Relaxed structures from a DFT study of Co on C's site in SiC (P63mc)

They can include metastable forms and reference structures, such as a clean host or a free molecule. Learned potentials proposed many of the starting structures, and made any amorphous part.

A periodic cell (C47CoSi48, charge -2, net moment 1 μB), relaxed in HSE06:
96
Lattice="0 0 10.0772 9.2335 5.3309 0 0 10.6619 0" pbc="T T T"
Si 4.61 2.662 0.003
Si 6.122 5.33 0.017
Si 3.067 5.354 0.011
Si 1.512 8.015 0.017
Si 4.602 7.993 0.005
Si 7.695 7.965 0.011
Si 6.162 10.643 0.01
Si 9.223 10.655 0.004
Si 7.67 13.289 0.006
Si 8.902 5.157 0.351
Co 1.291 0.761 1.291
C 1.591 2.749 1.878
C 4.61 2.665 1.892
C 3.064 5.343 1.898
C 6.091 5.329 1.902
C 1.519 7.965 1.897
C 4.598 7.989 1.893
C 7.663 7.993 1.903
C 6.13 10.623 1.898
C 9.216 10.647 1.894
C 3.125 10.659 1.885
C 7.637 13.205 1.878
Si 7.713 15.026 2.336
Si 0.015 1.861 2.536
Si 4.592 4.441 2.528
Si 1.534 4.458 2.513
Si 3.063 7.107 2.523
Si 6.129 7.087 2.522
Si 4.584 9.76 2.513
Si 7.676 9.763 2.526
Si 3.092 12.444 2.547
Si 6.121 12.394 2.521
Si 9.204 12.429 2.517
Si 1.447 9.742 2.553
C 3.057 1.767 4.43
C 1.524 4.445 4.412
C 4.594 4.431 4.422
C 7.68 4.441 4.353
C 3.062 7.103 4.423
C 6.138 7.1 4.419
C 9.21 7.114 4.425
C 1.529 9.755 4.444
C 4.606 9.761 4.413
C 7.68 9.767 4.422
C 6.132 12.425 4.418
C 9.216 12.433 4.415
Si 1.518 2.665 5.042
Si 4.6 2.656 5.044
Si 3.062 5.326 5.043
Si 6.154 5.311 5.02
Si 9.209 5.316 5.02
Si 4.603 7.99 5.041
Si 3.063 10.643 5.044
Si 6.138 10.652 5.041
Si 9.22 10.66 5.038
Si 7.675 13.342 5.014
Si 1.522 7.991 5.054
Si 7.676 7.99 5.05
C 1.522 2.663 6.923
C 4.603 2.66 6.928
C 3.062 5.329 6.928
C 6.143 5.325 6.921
C 9.212 5.326 6.919
C 1.518 7.99 6.942
C 4.602 7.989 6.93
C 7.676 7.989 6.935
C 3.065 10.653 6.926
C 6.142 10.653 6.927
C 9.219 10.657 6.925
C 7.681 13.327 6.917
Si 1.52 0.88 7.595
Si 3.065 3.549 7.564
Si 6.145 3.551 7.561
Si 1.522 6.216 7.571
Si 4.606 6.213 7.562
Si 7.686 6.205 7.581
Si 3.061 8.882 7.561
Si 6.142 8.876 7.57
Si 9.219 8.877 7.557
Si 4.602 11.545 7.566
Si 7.682 11.547 7.555
Si 9.213 14.226 7.586
C 1.7 0.983 9.387
C 9.221 8.882 9.449
C 7.688 11.518 9.441
C 6.144 3.55 9.456
C 3.1 3.601 9.451
C 1.524 6.223 9.462
C 4.592 6.228 9.451
C 7.635 6.214 9.455
C 3.067 8.88 9.453
C 6.149 8.872 9.462
C 4.665 11.55 9.452
C 9.194 14.178 9.47
Si 1.56 2.702 10.024
Si 3.117 10.666 10.037

A periodic cell (C47CoSi48, charge -1, net moment 2 μB), relaxed in HSE06:
96
Lattice="0 0 10.0772 9.2335 5.3309 0 0 10.6619 0" pbc="T T T"
Si 4.616 2.675 0.007
Si -0.001 5.34 0.006
Si 3.071 5.342 0.005
Si 6.158 5.342 0.002
Si 1.535 8.02 0.009
Si 4.615 8.006 0.006
Si 3.078 10.676 0.005
Si 6.161 10.668 0.005
Si 7.698 13.35 0.009
Co 9.224 15.772 1.819
C 1.552 2.68 1.882
C 4.613 2.665 1.893
C 0 5.338 1.892
C 3.049 5.329 1.888
C 6.05 5.342 1.889
C 1.557 7.977 1.896
C 4.617 7.997 1.893
C 7.684 8.002 1.878
C 3.177 10.671 1.893
C 6.179 10.651 1.888
C 7.669 13.287 1.895
Si 0.009 1.753 2.499
Si 1.527 4.443 2.511
Si 4.564 4.439 2.52
Si 3.086 7.093 2.521
Si 6.154 7.104 2.516
Si 4.665 9.768 2.52
Si 7.705 9.77 2.512
Si 3.077 12.436 2.52
Si 6.142 12.418 2.521
Si 9.23 12.455 2.532
Si 7.479 4.377 2.618
Si 1.737 9.736 2.63
C 0.002 1.788 4.413
C 1.533 4.448 4.408
C 4.595 4.437 4.415
C -0.001 7.12 4.428
C 3.086 7.097 4.417
C 6.156 7.101 4.414
C 4.636 9.766 4.416
C 7.7 9.776 4.407
C 3.076 12.432 4.418
C 6.145 12.424 4.417
C 7.633 4.413 4.489
C 1.597 9.747 4.498
Si 1.533 2.669 5.025
Si 4.612 2.663 5.039
Si 0 5.336 5.036
Si 3.069 5.327 5.043
Si 4.622 7.992 5.039
Si 7.702 7.997 5.022
Si 6.165 10.655 5.042
Si 9.231 15.981 4.981
Si 6.124 5.327 5.059
Si 1.558 7.981 5.064
Si 3.11 10.657 5.063
Si 7.674 13.311 5.062
C 0.001 0.005 6.899
C 1.544 2.687 6.906
C 4.618 2.67 6.929
C -0.001 5.336 6.928
C 3.073 5.337 6.932
C 6.13 5.336 6.929
C 1.544 7.989 6.94
C 4.615 8.001 6.93
C 7.693 8.016 6.903
C 3.104 10.667 6.933
C 6.159 10.665 6.931
C 7.687 13.316 6.938
Si 1.559 0.908 7.508
Si 7.676 6.238 7.503
Si 9.232 14.214 7.534
Si 0.001 3.557 7.551
Si 3.081 3.562 7.561
Si 6.155 3.561 7.563
Si 1.536 6.22 7.572
Si 4.609 6.228 7.571
Si 3.08 8.892 7.564
Si 6.158 8.888 7.559
Si 7.697 11.548 7.573
Si 4.628 11.56 7.572
C 1.59 0.932 9.372
C 0.003 3.563 9.449
C 7.643 6.266 9.365
C 0.002 8.879 9.416
C 3.084 3.571 9.453
C 6.156 3.565 9.457
C 1.536 6.232 9.461
C 4.608 6.232 9.46
C 3.078 8.899 9.46
C 6.152 8.898 9.45
C 4.628 11.561 9.461
C 7.697 11.561 9.462
Si 9.229 5.407 9.858
Si 1.545 2.673 10.073
Si 7.691 8.004 10.069

A periodic cell (C47CoSi48, charge +3, net moment 2 μB), relaxed in DD-RSH-CAM:
96
Lattice="0 0 10.0772 9.2335 5.3309 0 0 10.6619 0" pbc="T T T"
Si 1.544 2.66 0.004
Si 0.009 5.326 0.013
Si 3.072 5.308 0.008
Si 4.611 7.978 0.006
Si 6.157 10.645 0.008
Si 4.609 13.292 0.012
Si 7.686 13.294 0.003
Co 8.082 5.978 1.376
C 1.568 2.671 1.901
C 0.003 5.307 1.905
C 3.083 5.333 1.897
C 6.144 5.319 1.901
C 1.509 7.989 1.889
C 4.6 7.984 1.898
C 7.678 7.978 1.904
C 6.143 10.616 1.897
C 3.054 10.658 1.89
C 4.621 13.303 1.904
C 7.686 13.269 1.899
Si 1.556 4.46 2.542
Si 3.078 7.09 2.543
Si 4.616 9.748 2.542
Si 3.086 12.43 2.549
Si 6.132 12.384 2.543
Si 9.225 12.401 2.546
Si 4.592 4.408 2.552
Si 6.092 7.12 2.593
Si 1.648 9.689 2.577
Si 7.693 9.779 2.553
Si 0.072 1.981 2.68
Si 7.539 14.912 2.675
C 1.539 4.428 4.428
C 4.612 4.42 4.433
C 3.075 7.09 4.426
C 1.528 9.759 4.417
C 4.613 9.752 4.425
C 7.692 9.754 4.434
C 3.077 12.422 4.432
C 6.151 12.413 4.428
C 9.23 12.416 4.429
C 0.009 1.777 4.486
C 6.151 7.088 4.456
C 7.681 15.064 4.482
Si 1.536 7.959 5.05
Si 3.093 10.652 5.049
Si 1.57 2.67 5.081
Si 0.002 5.31 5.06
Si 3.075 5.314 5.059
Si 6.13 5.313 5.078
Si 4.603 7.983 5.064
Si 7.678 7.995 5.081
Si 6.151 10.641 5.06
Si 4.62 13.304 5.061
Si 7.689 13.267 5.081
Si 9.231 15.973 5.054
C 1.55 2.659 6.948
C 0.004 5.312 6.942
C 3.082 5.309 6.941
C 1.55 7.971 6.926
C 4.615 7.975 6.942
C 0.01 10.636 6.946
C 3.088 10.635 6.926
C 6.159 10.637 6.942
C 4.617 13.302 6.942
C 7.69 13.29 6.948
C 6.152 5.304 6.957
C 7.697 7.98 6.961
Si 7.687 6.201 7.526
Si 0.006 8.825 7.518
Si 1.578 11.547 7.519
Si 0.012 3.545 7.565
Si 3.091 3.539 7.577
Si 1.545 6.194 7.567
Si 4.607 6.204 7.566
Si 3.083 8.864 7.562
Si 6.145 8.869 7.566
Si 4.626 11.527 7.567
Si 7.697 11.516 7.577
Si 6.153 14.179 7.564
C 0.013 8.811 9.427
C 1.594 11.548 9.428
C 0.016 3.55 9.461
C 3.084 3.534 9.473
C 1.548 6.197 9.465
C 4.606 6.206 9.461
C 7.693 6.198 9.456
C 3.079 8.865 9.461
C 6.146 8.869 9.461
C 4.625 11.524 9.466
C 7.698 11.525 9.473
C 6.153 14.173 9.46
Si 0.098 10.586 9.728
Si 6.082 5.263 10.038
Si 7.698 8.06 10.038
Si 1.557 7.96 10.071
Si 3.102 10.633 10.072

A periodic cell (C47CoSi48, net moment 1 μB), relaxed in DD-RSH-CAM:
96
Lattice="0 0 10.0772 9.2335 5.3309 0 0 10.6619 0" pbc="T T T"
Si 4.602 2.659 0.005
Si 3.064 5.337 0.011
Si 6.131 5.323 0.006
Si 1.517 8.001 0.015
Si 4.605 7.987 0.011
Si 7.685 7.979 0.014
Si 6.151 10.65 0.011
Si 9.217 10.66 0.011
Si 7.673 13.313 0.006
Co 1.241 0.718 1.388
C 1.569 2.72 1.888
C 4.621 2.67 1.893
C 3.064 5.332 1.897
C 6.123 5.335 1.893
C 1.522 7.953 1.904
C 4.597 7.99 1.899
C 7.647 8.007 1.903
C 3.138 10.665 1.888
C 6.146 10.652 1.897
C 9.216 10.652 1.899
C 7.679 13.301 1.894
Si 4.598 4.441 2.528
Si 7.638 4.412 2.541
Si 1.529 4.453 2.525
Si 3.067 7.094 2.532
Si 6.128 7.103 2.533
Si 4.618 9.764 2.526
Si 7.675 9.775 2.533
Si 6.143 12.427 2.527
Si 9.212 12.422 2.533
Si 3.109 1.798 2.562
Si 9.181 7.193 2.581
Si 1.585 9.689 2.581
C 3.059 1.769 4.435
C 1.523 4.445 4.419
C 4.594 4.433 4.42
C 7.664 4.427 4.435
C 3.062 7.1 4.425
C 6.136 7.097 4.426
C 4.608 9.762 4.419
C 7.678 9.767 4.425
C 6.134 12.428 4.42
C 9.212 12.43 4.426
C 9.199 7.114 4.452
C 1.525 9.744 4.452
Si 1.519 2.67 5.043
Si 4.604 2.66 5.049
Si 3.062 5.327 5.048
Si 6.13 5.32 5.048
Si 9.212 5.321 5.035
Si 4.6 7.988 5.048
Si 3.07 10.646 5.043
Si 6.142 10.653 5.048
Si 9.216 10.655 5.048
Si 7.67 13.313 5.048
Si 1.522 7.973 5.061
Si 7.665 7.996 5.061
C 1.521 2.663 6.927
C 4.602 2.659 6.933
C 3.062 5.325 6.935
C 6.132 5.32 6.931
C 9.214 5.322 6.928
C 1.522 7.98 6.941
C 4.6 7.989 6.936
C 7.67 7.993 6.941
C 3.066 10.651 6.927
C 6.14 10.654 6.935
C 9.217 10.655 6.936
C 7.672 13.315 6.931
Si 1.531 0.885 7.543
Si 7.668 6.213 7.549
Si 9.213 14.199 7.549
Si 6.14 3.546 7.567
Si 3.066 3.551 7.558
Si 1.523 6.208 7.574
Si 4.6 6.213 7.567
Si 3.061 8.873 7.56
Si 6.136 8.879 7.574
Si 9.213 8.879 7.56
Si 4.606 11.545 7.558
Si 7.679 11.541 7.567
C 1.575 0.911 9.404
C 3.08 3.567 9.449
C 7.652 6.211 9.438
C 4.627 11.549 9.449
C 9.204 14.186 9.438
C 6.14 3.547 9.463
C 1.523 6.218 9.467
C 4.6 6.217 9.461
C 3.065 8.869 9.456
C 6.144 8.875 9.466
C 9.211 8.885 9.456
C 7.682 11.54 9.461
Si 1.531 2.712 10.044
Si 9.188 5.306 9.979
Si 3.112 10.635 10.044

A periodic cell (C47CoSi48, charge -3), relaxed in DD-RSH-CAM:
96
Lattice="0 0 10.0772 9.2335 5.3309 0 0 10.6619 0" pbc="T T T"
Si 4.626 2.671 0.005
Si 0.003 5.327 0.009
Si 6.165 5.326 0.045
Si 3.082 5.355 0.018
Si 1.522 8.023 0.022
Si 4.611 7.996 0.014
Si 7.703 7.969 0.014
Si 6.172 10.653 0.011
Si 7.684 13.309 0.022
Si 8.896 5.137 0.316
Co 1.297 11.342 1.321
C 3.179 10.745 1.825
C 1.598 2.731 1.875
C 4.632 2.699 1.895
C 3.076 5.346 1.904
C 6.151 5.337 1.929
C 1.502 7.95 1.893
C 4.597 7.991 1.898
C 7.669 8.002 1.905
C 6.122 10.622 1.899
C 9.224 10.631 1.897
C 7.636 13.179 1.883
Si 7.835 14.986 2.388
Si 0.015 1.825 2.53
Si 1.544 4.449 2.514
Si 4.628 4.466 2.53
Si 3.05 7.122 2.519
Si 6.138 7.091 2.527
Si 4.548 9.772 2.501
Si 7.675 9.762 2.522
Si 6.122 12.393 2.517
Si 9.2 12.417 2.519
Si 3.12 12.454 2.528
Si 1.051 9.687 2.586
C 3.057 1.77 4.419
C 1.522 4.443 4.418
C 4.588 4.436 4.425
C 7.643 4.432 4.42
C 3.057 7.108 4.422
C 6.134 7.103 4.428
C 9.202 7.112 4.438
C 4.591 9.763 4.411
C 7.675 9.769 4.419
C 6.122 12.423 4.418
C 9.206 12.43 4.42
C 1.494 9.755 4.456
Si 1.516 2.659 5.041
Si 4.595 2.661 5.041
Si 3.06 5.332 5.042
Si 6.14 5.314 5.043
Si 1.512 7.995 5.05
Si 4.599 7.994 5.041
Si 7.673 7.994 5.048
Si 3.038 10.641 5.023
Si 6.129 10.65 5.034
Si 9.214 10.66 5.039
Si 7.662 13.338 5.029
Si 9.184 5.312 5.052
C 1.525 2.66 6.93
C 4.605 2.667 6.925
C 3.065 5.334 6.931
C 6.135 5.331 6.938
C 9.209 5.328 6.947
C 1.525 7.987 6.937
C 4.603 7.993 6.935
C 7.678 7.994 6.932
C 3.064 10.657 6.922
C 6.146 10.651 6.919
C 9.224 10.656 6.929
C 7.677 13.317 6.928
Si 3.069 3.554 7.564
Si 6.148 3.554 7.57
Si 1.527 6.219 7.575
Si 4.609 6.217 7.58
Si 7.681 6.213 7.585
Si 3.063 8.886 7.565
Si 6.146 8.879 7.572
Si 9.221 8.876 7.561
Si 1.524 11.539 7.611
Si 7.684 11.542 7.566
Si 4.612 11.55 7.552
Si 9.217 14.213 7.582
C 7.645 6.231 9.443
C 1.71 11.639 9.414
C 4.692 11.568 9.425
C 9.211 14.158 9.444
C 0 3.552 9.453
C 3.107 3.602 9.451
C 6.155 3.556 9.461
C 1.54 6.224 9.465
C 4.612 6.227 9.47
C 3.082 8.892 9.457
C 6.157 8.878 9.464
C 7.703 11.522 9.45
Si 1.568 2.699 10.035
Si 3.157 10.686 10.043

A periodic cell (C47CoSi48, charge -2, net moment 1 μB), relaxed in DD-RSH-CAM:
96
Lattice="0 0 10.0772 9.2335 5.3309 0 0 10.6619 0" pbc="T T T"
Si 4.604 2.662 0.004
Si 6.105 5.331 0.013
Si 3.065 5.356 0.01
Si 1.51 8.018 0.02
Si 4.602 7.995 0.006
Si 7.69 7.966 0.015
Si 6.163 10.646 0.009
Si 9.221 10.654 0.004
Si 7.666 13.286 0.004
Si 8.848 5.152 0.345
Co 1.246 0.732 1.286
C 1.587 2.742 1.886
C 4.611 2.664 1.893
C 3.067 5.331 1.897
C 6.083 5.332 1.901
C 1.541 7.92 1.897
C 4.594 7.987 1.895
C 7.636 8.027 1.903
C 6.126 10.637 1.897
C 9.213 10.642 1.894
C 3.122 10.662 1.891
C 7.642 13.216 1.882
Si 7.719 15.046 2.323
Si 4.588 4.437 2.524
Si 1.534 4.455 2.516
Si 3.069 7.089 2.524
Si 6.127 7.095 2.522
Si 9.2 7.196 2.533
Si 4.589 9.76 2.515
Si 7.665 9.774 2.526
Si 6.123 12.401 2.519
Si 9.212 12.419 2.514
Si 1.447 9.68 2.571
Si 3.092 12.445 2.551
C 7.702 4.45 4.329
C 3.062 1.767 4.433
C 4.602 4.43 4.418
C 1.532 4.451 4.414
C 3.068 7.102 4.424
C 6.142 7.103 4.419
C 9.213 7.124 4.435
C 4.615 9.762 4.414
C 7.684 9.77 4.422
C 6.137 12.43 4.416
C 9.221 12.432 4.413
C 1.546 9.745 4.464
Si 1.521 2.673 5.041
Si 4.605 2.658 5.047
Si 3.071 5.329 5.044
Si 6.162 5.314 5.009
Si 4.607 7.99 5.043
Si 3.073 10.639 5.046
Si 6.146 10.655 5.042
Si 9.223 10.661 5.04
Si 7.685 13.344 5.006
Si 9.225 15.984 5.018
Si 1.528 7.987 5.06
Si 7.68 7.994 5.052
C 1.524 2.664 6.924
C 4.602 2.659 6.931
C 3.065 5.33 6.928
C 6.146 5.321 6.911
C 9.214 5.328 6.923
C 1.518 7.985 6.946
C 4.605 7.994 6.931
C 7.675 7.989 6.937
C 3.07 10.653 6.927
C 6.143 10.655 6.926
C 9.224 10.656 6.928
C 7.679 13.329 6.911
Si 1.528 0.883 7.594
Si 3.066 3.552 7.563
Si 6.144 3.551 7.558
Si 1.525 6.216 7.576
Si 4.608 6.216 7.557
Si 7.682 6.206 7.577
Si 3.06 8.881 7.563
Si 6.145 8.879 7.573
Si 9.218 8.875 7.56
Si 4.605 11.544 7.568
Si 7.685 11.546 7.552
Si 9.212 14.225 7.584
C 1.718 0.991 9.385
C 3.098 3.606 9.449
C 4.585 6.231 9.447
C 7.608 6.217 9.444
C 7.688 11.521 9.44
C 6.139 3.548 9.456
C 1.521 6.223 9.466
C 3.069 8.883 9.455
C 6.147 8.877 9.463
C 9.222 8.879 9.453
C 4.667 11.55 9.453
C 9.184 14.178 9.469
Si 1.562 2.706 10.028
Si 3.122 10.665 10.038

A periodic cell (C47CoSi48, charge -1, net moment 2 μB), relaxed in DD-RSH-CAM:
96
Lattice="0 0 10.0772 9.2335 5.3309 0 0 10.6619 0" pbc="T T T"
Si 4.616 2.67 0.007
Si 3.073 5.338 0.004
Si 1.534 8.013 0.002
Si 4.617 7.998 0.005
Si 6.157 10.662 0.004
Si 9.232 10.666 0.006
Si 7.696 13.333 0.003
C 1.592 2.737 1.879
C 0.001 5.336 1.893
C 3.065 5.345 1.885
C 6.057 5.333 1.884
C 1.555 7.975 1.892
C 4.624 7.991 1.891
C 7.685 8.017 1.883
C 6.159 10.638 1.885
C 3.164 10.666 1.889
C 7.648 13.229 1.884
C 4.612 13.322 1.891
Co 9.206 15.946 1.868
Si 4.572 4.439 2.515
Si 1.55 4.481 2.514
Si 3.088 7.1 2.517
Si 6.159 7.092 2.521
Si 4.652 9.76 2.515
Si 7.694 9.788 2.514
Si 3.08 12.435 2.523
Si 6.132 12.397 2.518
Si 9.227 12.45 2.527
Si 0.057 1.954 2.569
Si 1.728 9.723 2.644
Si 7.474 14.965 2.592
C 0.004 1.81 4.447
C 4.597 4.433 4.41
C 1.539 4.452 4.41
C 0 7.116 4.424
C 3.089 7.097 4.414
C 6.163 7.098 4.417
C 4.634 9.763 4.412
C 7.696 9.782 4.408
C 3.073 12.431 4.42
C 6.144 12.422 4.413
C 1.599 9.741 4.508
C 7.639 15.069 4.479
Si 1.545 2.68 5.046
Si 0.001 5.336 5.037
Si 3.076 5.329 5.043
Si 4.624 7.99 5.037
Si 7.694 8.011 5.039
Si -0.001 10.647 4.984
Si 6.16 10.656 5.043
Si 4.614 13.322 5.037
Si 6.129 5.315 5.051
Si 1.56 7.976 5.064
Si 3.111 10.653 5.065
Si 7.673 13.309 5.057
C 1.545 2.682 6.918
C 4.617 2.666 6.929
C 0.001 5.333 6.928
C 3.074 5.332 6.931
C 6.128 5.33 6.92
C 9.229 5.333 6.897
C 1.548 7.98 6.935
C 4.617 7.997 6.928
C 7.688 8.017 6.911
C 3.104 10.662 6.931
C 6.159 10.663 6.931
C 7.686 13.312 6.932
Si 1.561 0.9 7.513
Si 7.666 6.235 7.5
Si 0 8.869 7.525
Si 0.001 3.556 7.553
Si 3.083 3.559 7.563
Si 6.156 3.556 7.559
Si 1.538 6.216 7.572
Si 4.608 6.224 7.566
Si 3.08 8.886 7.562
Si 6.153 8.889 7.562
Si 7.697 11.546 7.569
Si 4.626 11.556 7.57
C 1.583 0.921 9.374
C 7.63 6.262 9.354
C 9.232 14.191 9.398
C 0.002 3.557 9.451
C 3.084 3.566 9.452
C 6.156 3.56 9.456
C 1.536 6.225 9.461
C 4.605 6.226 9.454
C 3.08 8.892 9.458
C 6.153 8.893 9.453
C 7.695 11.548 9.456
C 4.626 11.558 9.459
Si 9.207 5.379 9.837
Si 1.545 2.668 10.067
Si 6.152 5.338 10.076
Si 7.693 7.995 10.067
Si 3.077 10.671 10.076

A periodic cell (C47CoSi48, charge +2, net moment 1 μB), relaxed in HSE06:
96
Lattice="0 0 10.0772 9.2335 5.3309 0 0 10.6619 0" pbc="T T T"
Si 4.604 2.664 0
Si 3.061 5.328 0.001
Si 1.53 7.993 0.002
Si 4.606 7.987 0.003
Si 6.146 10.659 0.002
Si 9.216 10.663 0.004
Co 1.011 11.16 1.432
C 1.534 2.628 1.883
C 3.074 5.306 1.889
C 6.18 5.345 1.871
C 1.541 7.954 1.901
C 4.599 7.991 1.894
C 7.653 8.015 1.888
C 9.223 10.649 1.894
C 3.063 10.661 1.898
C 6.14 10.671 1.891
C 4.62 13.327 1.889
C 7.723 13.345 1.876
Si 1.526 4.438 2.534
Si 4.625 4.431 2.525
Si 7.691 4.444 2.512
Si 3.087 7.067 2.536
Si 6.133 7.115 2.528
Si 4.622 9.763 2.538
Si 7.672 9.793 2.533
Si 9.231 12.417 2.536
Si 6.154 12.452 2.527
Si 9.154 7.251 2.627
Si 3.104 12.449 2.561
Si 1.687 9.601 2.707
C 1.531 4.431 4.42
C 4.613 4.434 4.409
C 7.71 4.451 4.389
C 3.072 7.092 4.424
C 6.142 7.108 4.415
C 4.611 9.771 4.425
C 7.682 9.775 4.419
C 3.07 12.43 4.436
C 6.151 12.441 4.412
C 9.23 12.428 4.423
C 9.212 7.119 4.46
C 1.552 9.737 4.511
Si 3.074 5.317 5.046
Si 6.143 5.332 5.022
Si 4.605 7.99 5.049
Si 6.149 10.666 5.047
Si 9.224 10.652 5.049
Si 4.617 13.326 5.049
Si 7.692 13.318 5.028
Si 1.54 2.668 5.062
Si 9.229 5.329 5.05
Si 1.538 7.947 5.085
Si 7.659 8.012 5.059
Si 3.094 10.661 5.081
C 1.524 2.659 6.946
C 4.605 2.661 6.931
C 3.062 5.319 6.931
C 6.132 5.32 6.903
C 9.211 5.325 6.935
C 4.602 7.991 6.933
C 7.67 8.007 6.93
C 6.141 10.661 6.932
C 9.22 10.654 6.934
C 7.676 13.322 6.912
C 1.531 7.973 6.951
C 3.068 10.656 6.958
Si 1.526 0.884 7.544
Si 6.142 3.549 7.549
Si 7.643 6.231 7.504
Si 9.217 14.184 7.521
Si 3.072 3.55 7.562
Si 1.526 6.2 7.574
Si 4.597 6.212 7.553
Si 3.068 8.87 7.567
Si 6.133 8.889 7.566
Si 9.214 8.884 7.56
Si 7.68 11.544 7.556
Si 4.613 11.552 7.565
C 6.141 3.551 9.447
C 7.608 6.245 9.392
C 9.209 14.184 9.422
C 1.525 0.886 9.466
C 3.069 3.553 9.456
C 1.522 6.216 9.468
C 4.592 6.215 9.451
C 3.065 8.874 9.461
C 6.137 8.887 9.461
C 9.213 8.885 9.456
C 7.68 11.546 9.455
C 4.612 11.553 9.459
Si 9.107 5.314 9.768
Si 1.523 2.7 10.052
Si 6.115 5.323 10.057
Si 7.674 8.005 10.07
Si 3.104 10.636 10.052
Si 7.669 13.315 10.063

A periodic cell (C47CoSi48, charge +1), relaxed in HSE06:
96
Lattice="0 0 10.0772 9.2335 5.3309 0 0 10.6619 0" pbc="T T T"
Si 4.602 2.66 0.002
Si 3.066 5.324 0.005
Si 1.523 7.987 0.006
Si 4.601 7.987 0.006
Si 7.676 7.991 0.006
Si 6.141 10.658 0.005
Si 9.216 10.657 0.006
Co 0.955 0.551 1.499
C 1.531 2.651 1.894
C 4.617 2.668 1.891
C 3.085 5.307 1.894
C 6.194 5.352 1.874
C 1.544 7.931 1.902
C 4.595 7.996 1.896
C 7.639 8.036 1.901
C 9.22 10.648 1.896
C 3.058 10.666 1.894
C 6.134 10.682 1.894
C 7.729 13.353 1.874
Si 1.531 4.437 2.535
Si 4.641 4.434 2.524
Si 7.773 4.49 2.477
Si 3.084 7.07 2.536
Si 6.131 7.123 2.53
Si 4.605 9.774 2.535
Si 7.663 9.8 2.536
Si 9.232 12.414 2.53
Si 6.158 12.466 2.524
Si 3.088 1.786 2.557
Si 9.141 7.254 2.634
Si 1.618 9.622 2.635
C 3.063 1.771 4.436
C 1.533 4.437 4.425
C 4.618 4.436 4.412
C 7.721 4.46 4.38
C 3.074 7.094 4.426
C 6.141 7.113 4.42
C 4.606 9.775 4.425
C 7.678 9.78 4.426
C 6.149 12.446 4.412
C 9.228 12.427 4.42
C 9.203 7.135 4.476
C 1.546 9.736 4.478
Si 0.003 0.004 5.049
Si 4.612 2.665 5.047
Si 3.077 5.32 5.046
Si 6.155 5.333 5.019
Si 4.604 7.995 5.05
Si 6.144 10.67 5.046
Si 7.694 13.328 5.019
Si 1.533 2.671 5.068
Si 1.536 7.959 5.072
Si 7.658 8.015 5.072
Si 3.078 10.657 5.068
Si 9.223 10.654 5.05
C 4.603 2.66 6.931
C 3.066 5.319 6.933
C 6.14 5.32 6.905
C 9.215 5.322 6.933
C 1.529 7.973 6.944
C 4.6 7.992 6.936
C 7.667 8.002 6.944
C 6.138 10.661 6.933
C 9.22 10.653 6.937
C 7.675 13.322 6.905
C 1.523 2.657 6.953
C 3.061 10.655 6.953
Si 7.659 6.22 7.527
Si 9.215 14.188 7.527
Si 1.519 0.879 7.564
Si 3.069 3.547 7.566
Si 6.143 3.548 7.55
Si 1.527 6.201 7.573
Si 4.603 6.211 7.555
Si 3.063 8.872 7.569
Si 6.132 8.887 7.572
Si 9.213 8.881 7.569
Si 4.605 11.549 7.566
Si 7.679 11.545 7.555
C 6.14 3.547 9.449
C 7.636 6.223 9.412
C 9.205 14.167 9.412
C 1.527 0.884 9.476
C 3.067 3.549 9.459
C 1.525 6.207 9.466
C 4.597 6.214 9.453
C 3.06 8.872 9.463
C 6.136 8.882 9.466
C 9.211 8.879 9.463
C 4.605 11.547 9.459
C 7.678 11.539 9.454
Si 9.136 5.277 9.898
Si 1.519 2.686 10.066
Si 6.127 5.324 10.062
Si 3.083 10.638 10.066
Si 7.672 13.309 10.062

A periodic cell (C47CoSi48, charge -1), relaxed in HSE06:
96
Lattice="0 0 10.0772 9.2335 5.3309 0 0 10.6619 0" pbc="T T T"
Si 4.607 2.662 0.003
Si 6.097 5.334 0.001
Si 3.061 5.35 0.006
Si 1.509 8.015 0.018
Si 4.601 7.992 0.004
Si 7.693 7.964 0.018
Si 6.162 10.641 0.007
Si 9.22 10.654 0.005
Si 7.666 13.278 0.001
Si 8.902 5.142 0.371
Co 1.271 0.735 1.327
C 1.586 2.736 1.881
C 4.612 2.665 1.895
C 3.042 5.342 1.897
C 6.034 5.339 1.885
C 1.514 7.98 1.91
C 4.593 7.989 1.896
C 7.665 7.985 1.909
C 6.143 10.627 1.897
C 9.213 10.65 1.897
C 3.16 10.672 1.881
C 7.639 13.222 1.885
Si 7.592 4.385 2.309
Si 4.56 4.439 2.529
Si 1.522 4.453 2.521
Si 3.059 7.104 2.534
Si 6.124 7.095 2.526
Si 4.614 9.758 2.521
Si 7.68 9.761 2.534
Si 6.123 12.394 2.529
Si 9.204 12.422 2.526
Si 3.096 1.791 2.554
Si 0.011 1.86 2.561
Si 1.615 9.745 2.563
C 7.708 4.453 4.306
C 3.063 1.771 4.434
C 1.529 4.444 4.418
C 4.6 4.434 4.422
C 3.065 7.106 4.43
C 6.139 7.106 4.419
C 9.216 7.123 4.441
C 1.541 9.754 4.442
C 4.611 9.768 4.417
C 7.684 9.767 4.43
C 6.138 12.432 4.422
C 9.222 12.429 4.419
Si 3.065 5.328 5.047
Si 6.161 5.322 5.007
Si 9.224 5.328 5.018
Si 4.605 7.995 5.048
Si 6.145 10.655 5.048
Si 9.225 10.656 5.048
Si 7.688 13.339 5.008
Si 1.526 2.668 5.056
Si 4.604 2.66 5.051
Si 1.524 7.986 5.063
Si 7.676 7.992 5.063
Si 3.072 10.652 5.056
C 1.524 2.66 6.937
C 4.604 2.66 6.933
C 3.062 5.327 6.929
C 6.151 5.321 6.914
C 9.214 5.322 6.92
C 1.516 7.99 6.949
C 4.603 7.994 6.932
C 7.676 7.982 6.949
C 3.064 10.654 6.937
C 6.143 10.653 6.929
C 9.223 10.654 6.933
C 7.682 13.332 6.914
Si 1.516 0.877 7.605
Si 6.145 3.55 7.56
Si 3.067 3.55 7.566
Si 1.525 6.216 7.575
Si 4.604 6.215 7.551
Si 7.691 6.197 7.59
Si 3.06 8.88 7.568
Si 6.144 8.877 7.574
Si 9.219 8.874 7.568
Si 4.606 11.545 7.567
Si 7.683 11.544 7.551
Si 9.211 14.227 7.59
C 1.677 0.97 9.415
C 4.583 6.231 9.44
C 7.685 11.519 9.44
C 6.143 3.549 9.459
C 3.097 3.595 9.453
C 1.52 6.223 9.467
C 7.637 6.199 9.483
C 3.064 8.88 9.459
C 6.148 8.87 9.467
C 9.221 8.879 9.459
C 4.66 11.549 9.454
C 9.186 14.18 9.483
Si 1.559 2.7 10.032
Si 3.116 10.666 10.032
